Relaxed point defects in In3GaSb4 (P-43m)

Each is one defect in a periodic cell, named by the atoms that it adds and removes. Nearby atoms may have rearranged, and its site needn't be the most stable one. Unless it was free, the lattice is the bulk crystal's, which may come from another functional.

One interstitial H atom (Ga6HIn18Sb24, charge +1), loosely relaxed in HSE06:
49
Lattice="6.4177 -6.4177 6.4177 6.4177 -6.4177 -6.4177 6.4177 12.8353 0" pbc="T T T"
H 7.188 -5.551 -5.633
Sb 11.226 4.804 -4.841
Sb 8.246 -4.572 -4.588
In 9.631 0.005 -3.209
In 12.842 3.178 -3.205
In 9.596 6.425 -3.215
In 9.713 -6.496 -3.132
In 6.34 -3.107 -3.108
Sb 4.881 1.537 -1.558
Sb 7.965 4.863 -1.552
Sb 11.316 -4.86 -1.523
Sb 14.376 -1.553 -1.545
Sb 7.98 -1.508 -1.511
Sb 11.284 1.544 -1.544
Sb 14.365 4.859 -1.55
Sb 11.275 7.946 -1.549
In 3.307 3.309 -0.079
Ga 12.846 -6.418 0.02
In 16.005 -3.254 -0.027
In 9.632 -3.205 -0.004
Ga 6.432 0.035 0.027
Ga 12.819 -0.015 -0.003
In 9.627 3.21 -0.012
In 16.009 3.202 0.014
Ga 6.425 6.428 -0.017
Ga 12.831 6.415 0.005
In 9.633 9.604 0.015
Sb 11.266 -7.966 1.536
Sb 7.968 -4.865 1.529
Sb 4.885 -1.559 1.533
Sb 14.365 1.532 1.539
Sb 11.284 4.863 1.541
Sb 7.958 7.965 1.537
Sb 14.38 -4.88 1.564
Sb 11.283 -1.558 1.553
Sb 7.977 1.572 1.56
Sb 4.907 4.905 1.564
In 9.623 -6.393 3.185
In 6.438 -3.215 3.19
In 12.837 -3.207 3.205
In 9.622 -0.003 3.193
In 6.424 3.211 3.212
In 12.812 3.182 3.184
In 9.589 6.387 3.173
Sb 14.42 4.817 4.817
Sb 11.222 7.997 4.808
Sb 7.952 -1.538 4.858
Sb 11.279 1.538 4.859
Ga 12.549 6.137 6.139

One interstitial H atom (Ga6HIn18Sb24, atomic moments summing to 0.5 μB), loosely relaxed in HSE06:
49
Lattice="6.4177 -6.4177 6.4177 6.4177 -6.4177 -6.4177 6.4177 12.8353 0" pbc="T T T"
H 7.225 -5.62 -5.639
Sb 11.224 4.799 -4.903
Sb 8.363 -4.458 -4.449
In 12.809 -3.204 -3.203
In 9.646 -0.014 -3.193
In 12.817 3.202 -3.231
In 9.623 6.4 -3.242
In 9.723 -6.47 -3.102
In 6.353 -3.107 -3.099
Sb 14.366 -1.561 -1.558
Sb 4.861 1.53 -1.557
Sb 7.962 4.872 -1.566
Sb 14.359 4.859 -1.553
Sb 11.269 7.947 -1.55
Sb 11.345 -4.88 -1.485
Sb 7.962 -1.491 -1.491
Sb 11.294 1.546 -1.544
In 3.299 3.3 -0.05
Ga 12.87 -6.433 0.05
In 15.994 -3.262 -0.024
In 3.202 -3.196 -0.025
In 9.619 -3.217 -0.016
Ga 12.827 -0.024 -0.007
Ga 6.426 0.05 0.043
In 9.619 3.211 -0.024
In 16.021 3.182 -0.025
Ga 12.824 6.413 0.005
Ga 6.434 6.451 -0.029
Sb 11.267 -7.984 1.532
Sb 7.958 -4.866 1.538
Sb 11.274 -1.564 1.543
Sb 4.869 -1.542 1.537
Sb 14.376 1.518 1.522
Sb 4.918 4.922 1.54
Sb 11.27 4.86 1.534
Sb 7.955 7.993 1.512
Sb 14.391 -4.895 1.589
Sb 7.967 1.587 1.568
In 9.607 -6.428 3.185
In 6.395 -3.224 3.194
In 12.822 -3.215 3.209
In 9.605 -0.017 3.19
In 12.806 3.156 3.157
In 9.563 6.397 3.152
Sb 11.264 1.53 4.846
Sb 14.365 4.801 4.782
Sb 11.208 7.949 4.786
Sb 7.945 -1.559 4.859
Ga 12.667 6.251 6.229

One interstitial H atom (Ga6HIn18Sb24, charge -1), relaxed in HSE06:
49
Lattice="6.4177 -6.4177 6.4177 6.4177 -6.4177 -6.4177 6.4177 12.8353 0" pbc="T T T"
Sb 7.84 -4.98 -4.981
Sb 11.272 4.849 -4.75
In 9.593 -6.253 -3.236
In 6.577 -3.235 -3.223
In 12.875 -3.175 -3.172
In 9.649 0.035 -3.174
In 6.449 3.229 -3.162
In 9.647 6.49 -3.158
In 12.907 3.231 -3.148
Sb 11.269 -11.173 -1.575
Sb 1.662 -1.566 -1.577
Sb 8.038 -7.906 -1.529
Sb 4.925 -4.802 -1.526
Sb 11.321 -4.84 -1.518
Sb 7.997 -1.514 -1.506
Sb 14.444 -1.527 -1.53
Sb 4.872 1.619 -1.483
Sb 11.317 1.579 -1.513
Sb 7.998 4.907 -1.514
Ga 6.43 -6.406 0.005
Ga 12.84 -6.423 0.022
In 9.664 -3.177 0.033
Ga 6.424 0.029 0.02
Ga 12.859 -0.017 -0.004
In 9.667 3.252 0.042
Ga 6.4 6.44 0.002
In 9.654 -9.57 0.059
In 3.269 -3.174 0.06
In 16.058 -3.2 0.08
In 3.171 3.186 0.165
Sb 14.408 1.539 1.529
Sb 7.955 8.001 1.53
Sb 11.343 -7.956 1.622
Sb 14.373 -4.874 1.582
Sb 7.987 -4.841 1.563
Sb 4.886 -1.478 1.617
Sb 11.317 -1.523 1.595
Sb 7.99 1.579 1.569
Sb 4.893 4.897 1.59
Sb 11.325 4.904 1.593
In 9.684 -6.347 3.223
In 6.481 -3.144 3.228
In 9.647 0.039 3.243
In 12.912 3.213 3.214
In 9.635 6.502 3.204
Sb 8.032 -1.532 4.927
Sb 11.306 1.595 4.887
H 11.258 4.847 4.862
Ga 12.204 5.786 5.785
